Relaxed structures from a DFT study of a free-standing (100) film of 8 cation layers cut from body-centred tetragonal (P42/mnm) GaN; indexed on a 5.5 × 5.5 × 3.2 Å cell, bare

They can include metastable forms, forms that only their symmetry keeps from distorting, and reference structures, such as a clean host or a free molecule. Many lattices were held, and may come from another functional. Learned potentials proposed many of the starting structures, and made any amorphous part.

A film (16 Ga and 16 N atoms), relaxed in r2SCAN+rVV10:
32
Lattice="3.1876 0 0 0 5.4695 0 0 0 33.7" pbc="T T F"
N 1.622 4.496 7.01
Ga 1.622 0.825 7.236
N 0.028 1.753 7.645
Ga 0.028 3.732 7.624
Ga 0.027 1.803 9.689
N 0.026 3.732 9.682
N 1.62 0.999 10.379
Ga 1.62 4.485 10.409
Ga 1.617 0.988 12.372
N 1.616 4.489 12.399
N 0.023 1.754 13.113
Ga 0.022 3.734 13.144
Ga 0.018 1.767 15.096
N 0.017 3.745 15.125
N 1.612 1.011 15.845
Ga 1.611 4.501 15.874
Ga 1.608 0.998 17.826
N 1.608 4.489 17.855
N 0.015 1.754 18.575
Ga 0.014 3.732 18.604
Ga 0.012 1.764 20.557
N 0.011 3.744 20.586
N 1.605 1.007 21.301
Ga 1.605 4.508 21.326
Ga 1.605 1.004 23.292
N 1.605 4.49 23.319
N 0.011 1.756 24.019
Ga 0.011 3.684 24.009
Ga 0.011 1.756 26.076
N 0.011 3.735 26.054
Ga 1.605 4.663 26.464
N 1.605 0.992 26.69
